Relaxed structures from a DFT study of interstitial C in GaAl7N8 (Cm)

They can include metastable forms and reference structures, such as a clean host or a free molecule. Learned potentials proposed many of the starting structures, and made any amorphous part.

A periodic cell (Al28CGa4N32, charge +2), relaxed in r2SCAN:
65
Lattice="-5.0094 -6.2314 -5.3961 5.0094 -6.2314 5.3961 -5.0098 -6.2314 5.3975" pbc="T T T"
Al -5.03 -7.794 -2.693
N -4.384 -9.334 -1.805
Al -2.479 -9.332 -1.762
N -4.433 -6.227 -1.822
Al -2.554 -6.21 -1.833
Ga -0.164 -6.536 -0.177
N -6.933 -12.46 0.03
N -1.965 -12.444 0.036
Ga -0.02 -12.407 0.023
Al -0.005 -9.377 0.036
N -6.973 -9.337 0.02
Ga -5.029 -9.326 0.05
N -1.906 -9.326 0.038
Al -4.968 -6.254 -0.033
N -2.016 -6.217 0.007
N -2.021 -3.053 -0.012
Al -5.036 -12.471 0.079
C 0.316 -4.507 0.493
Al -7.519 -10.9 0.923
N -4.415 -10.925 0.94
Al -2.523 -10.883 0.931
N 0.612 -10.868 0.95
Al -2.53 -7.801 0.947
N 0.599 -7.826 0.941
N -4.397 -7.739 0.913
Al -2.548 -4.634 0.912
N 0.583 -1.58 0.918
N 1.001 -4.927 1.365
N -6.926 -14.007 2.722
Al -5.03 -14.038 2.694
N -1.911 -14.012 2.719
N -6.922 -10.888 2.72
Al -5.031 -10.874 2.706
N -1.927 -10.886 2.723
Al -0.033 -10.896 2.709
N -1.909 -7.775 2.722
Al -0.025 -7.779 2.725
Al -5.025 -7.72 2.653
N -1.911 -4.655 2.71
Al -0.082 -4.69 3.03
N -4.391 -12.452 3.549
N -4.434 -9.279 3.53
N 0.588 -9.339 3.546
N -4.409 -15.545 3.639
Al -2.522 -15.54 3.624
Al -2.479 -12.447 3.612
Al -2.523 -9.332 3.608
Al 2.456 -9.326 3.558
N -4.381 -6.226 3.589
Al -2.505 -6.242 3.629
Al 2.499 -6.217 3.638
N 0.581 -6.263 3.69
Al -5.219 -9.003 5.165
N -1.863 -12.479 5.4
N -1.956 -9.343 5.414
Ga 0.016 -9.296 5.372
Al -2.507 -14.002 6.311
N 0.538 -10.925 6.334
Al -2.524 -7.792 6.318
Al 2.457 -7.741 6.344
Al -2.026 -10.92 6.369
N 0.587 -7.754 6.351
N -1.916 -13.987 8.107
N -1.814 -10.891 8.201
Al 0.061 -10.885 8.179

A periodic cell (Al28CGa4N32, charge -1, atomic moments summing to 0.7 μB), relaxed in r2SCAN:
65
Lattice="-5.0094 -6.2314 -5.3961 5.0094 -6.2314 5.3961 -5.0098 -6.2314 5.3975" pbc="T T T"
Al -5.032 -7.806 -2.702
Al -2.5 -9.372 -1.792
N -4.416 -9.313 -1.774
N -4.445 -6.221 -1.85
Al -2.564 -6.232 -1.842
N -2.098 -6.294 -0.051
Ga -0.138 -6.311 -0.144
N -2.029 -3.009 -0.061
Al -0.141 -3.006 -0.11
N -1.988 -12.435 0.021
Ga -0.039 -12.447 0.009
Ga -5.05 -9.32 0.039
N -1.925 -9.341 0.029
Al -0.022 -9.333 0.015
Al -4.907 -6.224 -0.014
N -6.941 -12.47 0.059
Al -5.043 -12.463 0.05
N -6.995 -9.314 0.051
C -0.025 -4.662 0.793
Al -7.535 -10.895 0.919
N -4.43 -10.92 0.94
Al -2.539 -10.884 0.918
N 0.592 -10.861 0.919
N -4.417 -7.75 0.945
Al -2.545 -7.804 0.926
N 0.58 -7.789 0.906
Al -2.249 -4.65 0.946
N 0.583 -1.595 0.908
N 1.175 -4.753 1.484
N -6.94 -14.032 2.702
Al -5.037 -14.034 2.692
N -1.913 -14.019 2.701
N -6.925 -10.891 2.713
Al -5.021 -10.891 2.723
N -1.923 -10.885 2.705
Al -0.031 -10.889 2.686
N -1.916 -7.777 2.712
Al -5.042 -7.746 2.693
Al -0.024 -7.746 2.699
Al -0.082 -4.655 2.806
N -2.008 -4.657 2.863
N -4.377 -12.484 3.494
N 0.588 -9.331 3.513
N -4.41 -15.523 3.638
Al -2.482 -12.451 3.602
N -4.43 -9.301 3.554
Al -2.523 -9.336 3.608
Al 2.464 -9.308 3.556
N -4.378 -6.26 3.601
Al 2.468 -6.169 3.593
Al -2.536 -15.535 3.65
Al -2.51 -6.249 3.658
N 0.545 -6.243 3.677
N -1.812 -12.476 5.368
N -1.906 -9.338 5.388
Ga 0.07 -9.34 5.381
Al -2.532 -13.956 6.301
N 0.675 -10.922 6.327
Al -2.529 -7.817 6.308
N 0.58 -7.752 6.336
Al 2.455 -7.753 6.312
Al -2.141 -10.922 6.373
N -1.936 -13.965 8.091
Al 0.154 -10.892 8.147
N -1.698 -10.891 8.218

A periodic cell (Al28CGa4N32, charge +1, atomic moments summing to 0.7 μB), relaxed in r2SCAN:
65
Lattice="-5.0094 -6.2314 -5.3961 5.0094 -6.2314 5.3961 -5.0098 -6.2314 5.3975" pbc="T T T"
Al -5.031 -7.761 -2.667
N -4.368 -9.325 -1.86
Al -2.396 -3.094 -1.857
Al -2.475 -9.325 -1.805
N -4.414 -6.191 -1.805
Al -2.508 -6.162 -1.778
N -6.909 -12.461 0.003
N -6.944 -9.323 -0.022
Ga -4.996 -9.323 -0.023
N -1.895 -9.325 -0.008
N -1.947 -6.187 -0.015
N -1.881 -3.094 -0.013
Al -2.499 -10.907 0.831
Al -2.498 -7.744 0.833
Al -7.493 -10.862 0.879
N -4.387 -10.918 0.892
N 0.638 -10.852 0.877
N 0.637 -7.796 0.876
N -4.386 -7.731 0.895
Al -2.444 -4.655 0.923
N 0.548 -4.671 0.939
N 0.546 -1.516 0.94
N -1.869 -10.921 2.605
N -1.869 -7.732 2.61
Al -4.989 -13.995 2.691
N -1.9 -14.004 2.722
N -6.875 -10.899 2.666
Al -4.994 -10.903 2.67
Al 0.039 -10.88 2.653
Al 0.039 -7.771 2.652
Al -4.994 -7.746 2.673
Al -0.021 -4.657 2.729
N -1.899 -4.646 2.723
N -6.892 -13.947 2.772
Al -2.555 -9.328 3.244
N 0.748 -9.325 3.442
N -4.364 -12.435 3.538
N -4.364 -6.215 3.542
N -4.42 -15.556 3.578
Al -2.52 -15.557 3.589
Al -2.481 -12.431 3.58
N -4.401 -9.325 3.565
Al 2.5 -6.257 3.616
Al -2.481 -6.22 3.582
N 0.595 -6.228 3.59
C -1.614 -9.335 4.951
Ga 0.343 -9.328 5.309
Ga -5.027 -18.647 5.358
Al -4.997 -15.556 5.377
Ga -5.025 -12.464 5.354
N -1.899 -12.42 5.398
Al 0.017 -12.421 5.391
Al -4.957 -9.325 5.403
Al 0.016 -6.229 5.391
N 3.061 -6.233 5.379
N -2.333 -9.322 5.965
Al -2.485 -14.017 6.276
N 0.663 -10.918 6.317
Al 2.565 -7.765 6.318
N 0.661 -7.735 6.314
Al -2.626 -11.104 6.489
Al -2.627 -7.545 6.49
N -1.866 -13.983 8.063
Al 0.021 -10.887 8.089
N -1.883 -10.933 8.167

A periodic cell (Al56CGa8N64, charge +2), relaxed in r2SCAN:
129
Lattice="-10.0192 -6.2314 0.0014 10.0192 -6.2314 -0.0014 -0.0004 -6.2314 10.7936" pbc="T T T"
Ga -5.002 -9.345 0.008
N -1.904 -9.345 0.008
Al -0.005 -9.341 0.001
N 3.066 -9.332 0.006
Al -5.003 -6.231 0.001
Ga -0.007 -6.231 0.009
N 3.108 -6.232 0.025
Al 5.011 -6.231 0.011
N 8.056 -6.231 0.006
Ga -5.002 -3.117 0.008
N -1.904 -3.118 0.008
Al -0.005 -3.121 0.001
N 3.066 -3.131 0.006
Al 2.501 -10.877 0.841
Al -7.518 -7.817 0.842
Al -2.515 -10.899 0.903
N 0.611 -10.873 0.915
N -4.393 -7.751 0.927
Al -2.501 -7.792 0.903
N 0.615 -7.822 0.923
Al 2.507 -7.783 0.917
N 5.616 -7.757 0.928
Al 7.504 -7.795 0.902
N -4.393 -4.711 0.926
Al -2.501 -4.671 0.903
Al 2.507 -4.68 0.918
N 5.616 -4.705 0.927
N 0.615 -4.639 0.924
N 0.612 -1.588 0.915
N 3.108 -10.878 2.635
N -6.912 -7.817 2.637
N -1.927 -10.892 2.7
Al -0.052 -10.872 2.673
Al -5.006 -7.792 2.693
N -1.892 -7.801 2.697
Al 0.006 -7.791 2.696
N 3.105 -7.788 2.712
Al 5.006 -7.786 2.704
N 8.092 -7.802 2.699
Al -5.006 -4.67 2.692
N -1.892 -4.662 2.697
Al 0.006 -4.672 2.696
N 3.105 -4.675 2.712
Al 5.006 -4.676 2.704
Al -0.052 -1.591 2.673
Al 2.319 -12.462 3.13
N 0.517 -12.463 3.545
Al -2.499 -12.463 3.592
N 0.62 -9.354 3.555
N 5.587 -9.356 3.604
Al 7.493 -9.352 3.591
Al -7.511 -9.349 3.589
N -4.432 -9.338 3.605
Al -2.526 -9.342 3.592
Al 2.508 -9.345 3.587
N -4.372 -6.231 3.556
Al -2.441 -6.231 3.553
N 0.579 -6.231 3.602
Al 2.489 -6.232 3.591
N 5.628 -6.231 3.563
N 0.62 -3.108 3.556
C 2.945 -12.46 4.925
N -1.897 -12.463 5.396
Al -0.007 -12.462 5.382
N -6.908 -9.351 5.406
Al -4.989 -9.356 5.402
N -1.945 -9.368 5.39
Ga -0.006 -9.346 5.378
N 3.111 -9.343 5.405
Al 5.03 -9.337 5.401
N 8.074 -9.326 5.389
Ga -4.485 -6.231 5.436
N -1.951 -6.231 5.409
Al -0.005 -6.231 5.396
N 3.053 -6.231 5.387
Ga 5.007 -6.231 5.393
Ga -0.007 -3.115 5.379
N 3.373 -12.464 6.026
Al -2.506 -14.007 6.309
N 0.632 -13.978 6.321
Al -7.518 -10.936 6.302
N -4.396 -10.876 6.323
Al -2.505 -10.918 6.309
N 0.632 -10.946 6.321
Al 7.584 -10.855 6.342
Al -2.435 -7.838 6.343
N 0.603 -7.759 6.318
Al 2.501 -7.758 6.301
N 5.622 -7.817 6.322
N 0.603 -4.702 6.317
N 5.677 -10.83 6.356
N -4.342 -7.863 6.357
Al 2.439 -14.273 6.503
Al 2.439 -10.652 6.502
Al -5.006 -14.021 8.104
N -1.899 -14.014 8.098
Al -0.014 -14.011 8.119
Al -10.006 -10.905 8.112
N -6.913 -10.899 8.093
Al -5.006 -10.904 8.104
N -1.898 -10.912 8.098
Al -0.014 -10.913 8.119
Al 5.033 -10.893 8.133
N 8.14 -10.906 8.122
Al -4.986 -7.802 8.134
N -1.879 -7.788 8.123
Al 0.014 -7.788 8.111
N 3.106 -7.795 8.092
N 3.125 -14.057 8.182
N 3.124 -10.868 8.181
Al -2.481 -15.572 9.006
N 0.597 -15.573 8.995
Al 2.494 -15.609 9.039
Al -7.498 -12.462 8.987
N -4.422 -12.463 8.995
Al -2.519 -12.463 8.996
N 0.63 -12.462 8.962
Al 2.518 -12.463 9.038
N 5.605 -12.463 8.997
Al 7.513 -12.463 9.002
N -4.373 -9.358 8.969
Al -2.481 -9.354 9.006
N 0.597 -9.351 8.995
Al 2.494 -9.316 9.039
N 5.646 -9.336 8.967
N 0.631 -6.231 8.957
N -6.919 -12.463 10.79
N -1.958 -12.463 10.792
Ga 10.003 -12.462 10.784

A periodic cell (Al56CGa8N64, charge +4), relaxed in r2SCAN:
129
Lattice="-10.0192 -6.2314 0.0014 10.0192 -6.2314 -0.0014 -0.0004 -6.2314 10.7936" pbc="T T T"
N -1.894 -9.347 0.002
N -1.95 -6.217 0
N 8.07 -6.245 -0.001
Al -2.518 -10.891 0.918
N 0.62 -10.885 0.936
Al 2.529 -10.903 0.911
Al -7.318 -7.788 0.9
Al -2.519 -7.803 0.917
N 0.62 -7.808 0.936
Al 2.529 -7.79 0.911
N 5.612 -7.76 0.918
Al 7.48 -7.795 0.902
N -4.404 -7.748 0.914
N -4.407 -4.702 0.919
Al -2.539 -4.668 0.903
Al 2.701 -4.674 0.899
N 5.616 -4.714 0.913
N 0.688 -4.308 1.108
N 0.687 -1.922 1.108
C 0.762 -3.115 1.796
Al -4.965 -10.922 2.709
N -1.905 -10.904 2.7
Al -0.012 -10.871 2.719
N 3.111 -10.903 2.695
Al 5.004 -10.901 2.701
N -6.872 -7.77 2.704
Al -4.966 -7.772 2.709
N -1.905 -7.791 2.7
Al -0.011 -7.823 2.719
N 3.111 -7.791 2.694
Al 5.004 -7.792 2.701
N 8.098 -7.782 2.701
N -1.921 -4.681 2.702
N 3.148 -4.692 2.702
Al -0.111 -13.833 2.808
Al -0.11 -4.861 2.808
N 0.7 -3.115 3.176
Al -2.528 -12.44 3.617
N 0.616 -12.41 3.622
Al 2.533 -12.442 3.6
Al -7.299 -9.347 3.593
N -4.427 -9.347 3.598
Al -2.518 -9.347 3.603
N 0.63 -9.347 3.56
Al 2.528 -9.347 3.6
N 5.6 -9.347 3.593
Al 7.473 -9.347 3.591
Al -2.528 -6.255 3.616
N 0.616 -6.284 3.622
Al 2.533 -6.252 3.6
N -4.394 -6.22 3.566
N 5.626 -6.242 3.565
N -1.897 -12.461 5.395
N 3.056 -12.46 5.393
Ga 5.005 -12.457 5.402
Al -0.002 -12.427 5.414
N -6.919 -9.347 5.396
Al -4.984 -9.346 5.411
N -1.957 -9.347 5.393
Ga -0.004 -9.347 5.393
N 3.109 -9.347 5.393
Al 5.005 -9.347 5.395
N 8.078 -9.347 5.375
Al -0.002 -6.267 5.414
N -1.897 -6.234 5.395
N 3.056 -6.234 5.393
Ga 5.005 -6.236 5.402
Ga -0.079 -15.578 5.637
Al -2.519 -13.996 6.302
N 0.631 -13.977 6.297
Al 2.539 -14.013 6.297
Al -7.48 -10.912 6.298
N -4.399 -10.876 6.32
Al -2.51 -10.903 6.298
N 0.626 -10.93 6.314
Al 2.521 -10.895 6.296
N 5.629 -10.867 6.312
Al 7.501 -10.93 6.301
N -4.399 -7.817 6.319
Al -2.51 -7.791 6.298
N 0.626 -7.763 6.314
Al 2.521 -7.798 6.296
N 5.629 -7.825 6.312
N 0.631 -4.716 6.296
N -1.878 -14.009 8.09
Al 0.012 -14.015 8.09
N 3.101 -14.022 8.093
Al 5.001 -14.021 8.089
N -6.919 -10.903 8.094
Al -5.018 -10.905 8.091
N -1.898 -10.904 8.095
Al -0.008 -10.903 8.054
N 3.122 -10.902 8.089
Al 5.02 -10.901 8.087
N 8.141 -10.917 8.088
N -1.898 -7.791 8.095
Al -0.008 -7.791 8.054
N 3.122 -7.792 8.089
Al 5.02 -7.793 8.087
Al 0.012 -4.679 8.09
N 0.62 -9.347 8.931
N 5.658 -9.347 8.937
Al -2.475 -15.579 8.979
N 0.59 -15.578 8.989
Al 2.506 -15.579 8.984
Al -7.47 -12.471 8.978
N -4.42 -12.461 8.99
Al -2.533 -12.454 8.961
Al 2.55 -12.454 8.977
N 5.599 -12.464 8.989
Al 7.487 -12.472 8.96
N 0.639 -12.439 8.953
N -4.412 -9.347 8.952
Al -2.541 -9.347 8.953
Al 2.536 -9.347 8.962
N 0.639 -6.255 8.953
Al -0.115 -9.347 10.568
Ga -0.085 -18.485 10.662
Ga -0.085 -12.672 10.661
Ga -4.956 -15.578 10.76
Al 0.007 -15.578 10.791
N 3.036 -15.578 10.789
Ga 4.989 -15.578 10.782
N -6.926 -12.461 10.791
N 3.093 -12.465 10.79
Al 5.02 -12.474 10.779
Al -4.999 -12.45 10.78
N -1.931 -9.347 10.776
N 3.096 -9.347 10.769

A periodic cell (Al56CGa8N64), relaxed in r2SCAN:
129
Lattice="-10.0192 -6.2314 0.0014 10.0192 -6.2314 -0.0014 -0.0004 -6.2314 10.7936" pbc="T T T"
N 3.066 -9.348 0.003
N -6.911 -6.235 0.006
Al -5.009 -6.235 0.01
N 3.109 -6.228 0.004
Al 5.011 -6.227 0.008
Ga -5.001 -3.116 0.005
N -1.898 -3.115 0.006
Al 0.008 -3.115 0.005
Al -2.503 -10.925 0.847
Al -2.504 -7.767 0.842
N 0.632 -10.873 0.904
Al 2.521 -10.909 0.904
Al -7.511 -7.789 0.91
N -4.394 -7.757 0.914
N 0.633 -7.821 0.902
Al 2.521 -7.786 0.904
N 5.637 -7.753 0.919
Al 7.531 -7.795 0.91
N -4.382 -4.709 0.92
Al -2.488 -4.667 0.91
Al 2.509 -4.674 0.909
N 5.626 -4.705 0.914
N 0.617 -4.64 0.928
N 0.617 -1.591 0.928
N -1.873 -10.955 2.602
N -1.872 -7.731 2.591
Al 0.028 -10.897 2.682
N 3.142 -10.916 2.69
Al -10.004 -7.793 2.711
N -6.91 -7.779 2.7
Al -5.018 -7.781 2.692
Al 0.028 -7.795 2.679
N 3.142 -7.778 2.69
Al 5.035 -7.781 2.696
N 8.132 -7.793 2.707
Al -4.985 -4.681 2.697
N -1.887 -4.667 2.708
Al 0.015 -4.669 2.709
N 3.11 -4.684 2.699
Al 5.002 -4.681 2.691
Al -2.541 -9.339 3.255
N -4.408 -9.346 3.529
N 0.705 -9.346 3.506
Al -2.477 -12.452 3.591
N 0.591 -12.454 3.599
Al 2.496 -12.455 3.586
Al -7.456 -9.347 3.621
Al 2.572 -9.347 3.574
N 5.612 -9.347 3.594
Al 7.517 -9.346 3.591
N -4.37 -6.237 3.559
Al -2.476 -6.241 3.587
N 0.592 -6.239 3.598
Al 2.497 -6.239 3.585
N 5.649 -6.225 3.559
N 0.654 -3.115 3.565
C -1.728 -9.333 4.968
Al 0.022 -12.452 5.408
N 3.038 -12.45 5.382
N -1.903 -12.441 5.415
Ga 4.973 -12.418 5.377
Ga -9.998 -9.347 5.396
N -6.823 -9.348 5.404
Al -4.783 -9.35 5.431
Ga 0.163 -9.345 5.382
N 3.125 -9.348 5.396
Al 5.029 -9.348 5.396
N 8.081 -9.349 5.388
N -1.902 -6.258 5.412
Ga 4.971 -6.279 5.377
Al 0.024 -6.242 5.407
N 3.037 -6.246 5.381
N -2.748 -9.357 5.802
Al -2.491 -14.032 6.295
N 0.639 -13.988 6.313
Al 2.553 -14.036 6.294
Al -7.465 -10.891 6.296
N 0.656 -10.949 6.342
Al 2.534 -10.904 6.312
N 5.637 -10.86 6.319
Al 7.528 -10.897 6.293
Al 2.536 -7.791 6.313
N 5.637 -7.837 6.319
N 0.659 -7.742 6.344
N 0.639 -4.705 6.312
N -4.51 -11.002 6.393
N -4.506 -7.697 6.391
Al -2.642 -11.081 6.486
Al -2.64 -7.62 6.481
Al -4.993 -14.025 8.102
N -1.889 -14.014 8.089
Al 0.019 -14.015 8.088
N 3.08 -14.025 8.121
Al 4.961 -14.006 8.146
Al -9.999 -10.911 8.089
N -6.94 -10.903 8.123
Al -5.06 -10.922 8.149
Al 0.016 -10.908 8.105
N 3.13 -10.901 8.104
Al 5.026 -10.903 8.1
N 8.131 -10.915 8.087
Al 0.016 -7.787 8.105
N 3.13 -7.795 8.105
N -1.878 -10.938 8.16
N -1.879 -7.759 8.156
Al -2.477 -15.58 8.973
N 0.585 -15.579 8.987
Al 2.481 -15.579 9.005
Al -7.503 -12.472 9.001
N -4.414 -12.474 9.017
Al -2.511 -12.482 9.017
N 0.631 -12.462 8.959
Al 2.518 -12.455 8.999
N 5.606 -12.454 9.015
Al 7.509 -12.446 9.015
N -4.39 -9.348 8.953
Al -2.491 -9.348 8.996
N 0.599 -9.347 8.999
Al 2.505 -9.348 8.991
N 5.649 -9.348 8.954
N 0.629 -6.233 8.96
N -1.9 -15.579 10.774
Al 0.011 -15.578 10.786
Ga -10.011 -12.465 10.793
Ga 0.008 -12.46 10.791
N 8.077 -12.477 10.784
N -1.942 -12.447 10.783
N 3.055 -9.347 10.792
Ga 5.007 -9.347 10.784

A periodic cell (Al56CGa8N64, charge -2), relaxed in r2SCAN:
129
Lattice="-10.0192 -6.2314 0.0014 10.0192 -6.2314 -0.0014 -0.0004 -6.2314 10.7936" pbc="T T T"
N -1.864 -9.359 0.008
Al 0.048 -9.351 0.011
N 3.099 -9.332 0.006
Ga -9.973 -6.233 0.018
N -6.856 -6.232 0.012
Al -4.913 -6.208 0.024
N 8.104 -6.224 0.006
Ga -4.94 -3.136 0.03
C 0.061 -4.688 0.837
Al -2.447 -10.902 0.909
N 0.662 -10.874 0.93
Al 2.567 -10.9 0.909
Al -7.467 -7.814 0.906
Al -2.493 -7.808 0.919
N 0.643 -7.838 0.915
Al 7.536 -7.783 0.919
Al 2.533 -7.731 0.899
N 5.658 -7.749 0.946
N -4.285 -4.701 0.941
N 5.68 -4.706 0.924
N 0.657 -1.59 0.918
N -4.375 -7.768 0.952
Al -2.149 -4.678 0.956
Al 2.911 -4.681 0.997
N 1.325 -4.799 1.637
N -1.853 -10.9 2.711
Al 0.054 -10.902 2.707
N 3.161 -10.902 2.706
N -6.885 -7.802 2.707
Al -4.986 -7.804 2.721
N -1.865 -7.781 2.705
Al 0.035 -7.761 2.703
N 3.127 -7.751 2.695
Al 5.024 -7.761 2.712
N 8.167 -7.805 2.707
Al -4.928 -4.671 2.694
Al 0.047 -1.594 2.707
Al -4.806 -10.902 2.772
Al -0.034 -4.685 2.805
N -1.969 -4.666 2.867
N 3.422 -4.658 2.855
Al 2.44 -6.14 3.486
Al -2.405 -12.481 3.614
N 0.627 -12.465 3.598
Al 2.538 -12.467 3.586
Al -7.494 -9.402 3.555
N -4.303 -9.31 3.632
Al -2.43 -9.325 3.613
N 0.657 -9.344 3.56
Al 2.559 -9.324 3.585
N 5.598 -9.319 3.615
Al 7.499 -9.328 3.636
N 5.748 -6.263 3.587
N -4.384 -6.249 3.583
Al -2.488 -6.244 3.647
N 0.622 -3.093 3.649
N 0.543 -6.282 3.715
Ga -0.002 -15.567 5.435
N -1.851 -12.46 5.417
Al 0.053 -12.464 5.408
N 3.07 -12.46 5.4
N -6.89 -9.341 5.398
Al -4.987 -9.348 5.393
N -1.905 -9.345 5.416
Ga 0.048 -9.34 5.406
N 3.123 -9.338 5.401
Al 5.025 -9.335 5.404
N 8.061 -9.33 5.438
Ga -4.998 -6.234 5.409
N 3.055 -6.223 5.365
Ga 5.001 -6.222 5.373
N -1.91 -6.241 5.456
Al -0.003 -6.245 5.457
Al -2.489 -14.003 6.316
N 0.647 -13.987 6.331
Al 2.534 -14.031 6.301
Al -7.497 -10.9 6.287
N -4.367 -10.872 6.314
Al -2.468 -10.907 6.307
N 0.645 -10.934 6.33
Al 2.534 -10.895 6.306
N 5.637 -10.865 6.324
Al 7.53 -10.902 6.32
N -4.377 -7.828 6.33
Al -2.486 -7.795 6.324
N 0.643 -7.759 6.346
Al 2.529 -7.77 6.291
N 5.636 -7.805 6.32
N 0.625 -4.704 6.346
Al -4.993 -14.017 8.094
N -1.869 -14.015 8.092
Al 0.035 -14.023 8.09
N 3.143 -14.02 8.094
Al -9.979 -10.905 8.118
N -6.895 -10.898 8.091
Al -5.001 -10.9 8.086
N -1.878 -10.908 8.103
Al 0.032 -10.909 8.124
N 3.149 -10.897 8.094
Al 5.045 -10.9 8.103
N 8.159 -10.905 8.11
Al -4.987 -7.79 8.103
N -1.867 -7.786 8.1
Al 0.035 -7.784 8.101
N 3.137 -7.792 8.092
N 0.674 -12.491 8.909
N -4.387 -9.349 8.946
N 5.688 -9.34 8.941
Al -2.441 -15.57 8.998
N 0.626 -15.578 9.001
Al 2.539 -15.571 9
Al -7.454 -12.462 9.006
N -4.425 -12.457 8.973
Al -2.529 -12.469 8.973
Al 2.557 -12.456 9
N 5.665 -12.461 8.976
Al 7.559 -12.465 8.993
Al -2.5 -9.341 8.985
N 0.636 -9.322 8.96
Al 2.529 -9.349 8.996
N 0.66 -6.23 8.97
N -2.061 -12.551 10.736
Ga -0.079 -12.541 10.716
N 3.237 -12.474 10.749
N -1.963 -9.262 10.743
Al -0.055 -9.288 10.733
Ga -4.934 -15.557 10.778
Al 5.104 -12.484 10.777
N 3.154 -9.34 10.764

A periodic cell (Al56CGa8N64, charge -1, atomic moments summing to 0.6 μB), relaxed in r2SCAN:
129
Lattice="-10.0192 -6.2314 0.0014 10.0192 -6.2314 -0.0014 -0.0004 -6.2314 10.7936" pbc="T T T"
N 3.066 -9.348 0.006
Ga -10.015 -6.23 0.004
N -6.913 -6.234 0.011
Al -5.011 -6.238 0.013
Ga 0.005 -6.232 0.001
N 3.109 -6.229 0.008
Al 5.012 -6.226 0.009
Al 0.005 -3.116 0.001
N 3.053 -3.116 0
Al -2.508 -10.921 0.845
Al -2.509 -7.773 0.838
N 0.628 -10.87 0.911
Al 2.516 -10.907 0.909
Al -7.509 -7.789 0.915
N -4.399 -7.759 0.915
N 0.632 -7.822 0.908
Al 2.519 -7.786 0.908
N 5.639 -7.755 0.915
Al 7.534 -7.795 0.9
N -4.381 -4.707 0.916
Al -2.486 -4.668 0.901
Al 2.511 -4.674 0.913
N 5.622 -4.705 0.914
N 0.618 -4.64 0.928
N 0.617 -1.591 0.928
N -1.879 -10.954 2.586
N -1.876 -7.728 2.569
Al -5.005 -10.906 2.701
Al 0.015 -10.891 2.696
N 3.149 -10.915 2.689
Al -10.003 -7.792 2.713
N -6.905 -7.779 2.704
Al -5.007 -7.787 2.701
Al 0.016 -7.799 2.692
N 3.15 -7.779 2.689
Al 5.042 -7.78 2.695
N 8.134 -7.794 2.7
Al -4.978 -4.682 2.696
N -1.885 -4.664 2.699
Al 0.016 -4.669 2.711
N 3.115 -4.683 2.702
Al -2.503 -9.335 3.322
N -4.397 -9.345 3.54
N 0.718 -9.345 3.502
N 0.593 -12.454 3.599
Al 2.497 -12.452 3.586
Al -2.468 -12.445 3.59
Al -7.447 -9.347 3.628
Al 2.574 -9.346 3.578
N 5.619 -9.346 3.59
Al 7.526 -9.346 3.591
N -4.365 -6.234 3.557
Al -2.466 -6.247 3.587
N 0.593 -6.238 3.599
Al 2.497 -6.242 3.585
N 5.654 -6.227 3.558
N 0.658 -3.115 3.566
C -1.691 -9.3 4.999
N -1.905 -12.457 5.411
Al 0.017 -12.44 5.411
N 3.036 -12.446 5.378
Ga 4.972 -12.409 5.376
Ga -9.993 -9.348 5.399
N -6.82 -9.349 5.409
Ga 0.14 -9.341 5.39
N 3.134 -9.348 5.397
Al 5.033 -9.349 5.395
N 8.086 -9.347 5.388
Al 0.018 -6.254 5.411
Ga 4.968 -6.292 5.376
N -1.904 -6.233 5.408
N 3.035 -6.25 5.376
Al -4.736 -9.354 5.461
N -2.788 -9.375 5.882
Al -2.49 -14.031 6.292
N 0.642 -13.986 6.312
Al 2.562 -14.035 6.294
Al -7.457 -10.893 6.296
Al 2.537 -10.904 6.313
N 5.639 -10.851 6.321
Al 7.529 -10.898 6.29
Al 2.54 -7.791 6.315
N 5.639 -7.847 6.321
N 0.643 -4.708 6.311
N -4.543 -11.041 6.405
N 0.675 -10.956 6.353
N -4.527 -7.665 6.393
Al -2.626 -7.667 6.424
N 0.683 -7.732 6.357
Al -2.645 -11.06 6.451
Al -4.988 -14.026 8.102
N -1.886 -14.019 8.086
Al 0.022 -14.015 8.086
N 3.08 -14.023 8.126
Al 4.965 -13.998 8.138
Al -9.996 -10.911 8.087
N -6.946 -10.905 8.131
Al -5.063 -10.932 8.15
Al 0.015 -10.912 8.1
N 3.136 -10.901 8.108
Al 5.031 -10.903 8.099
N 8.134 -10.91 8.084
N -1.874 -7.75 8.14
Al 0.016 -7.784 8.1
N 3.137 -7.795 8.11
N -1.874 -10.954 8.152
N -4.391 -9.349 8.945
Al -2.474 -15.581 8.97
N 0.587 -15.578 8.989
Al 2.483 -15.578 9.006
Al -7.505 -12.474 9.005
N -4.414 -12.48 9.026
Al -2.51 -12.483 9.007
N 0.633 -12.466 8.964
Al 2.518 -12.454 9.001
N 5.606 -12.45 9.02
Al 7.511 -12.449 8.999
Al -2.487 -9.349 8.956
N 0.6 -9.348 8.998
Al 2.505 -9.348 8.991
N 5.651 -9.349 8.957
N 0.629 -6.23 8.966
N -1.899 -15.58 10.766
Al 0.01 -15.578 10.787
N -1.945 -12.45 10.776
N 8.073 -12.475 10.774
Ga -5 -9.347 10.789
N -1.902 -9.347 10.782
Ga 5.006 -9.348 10.785
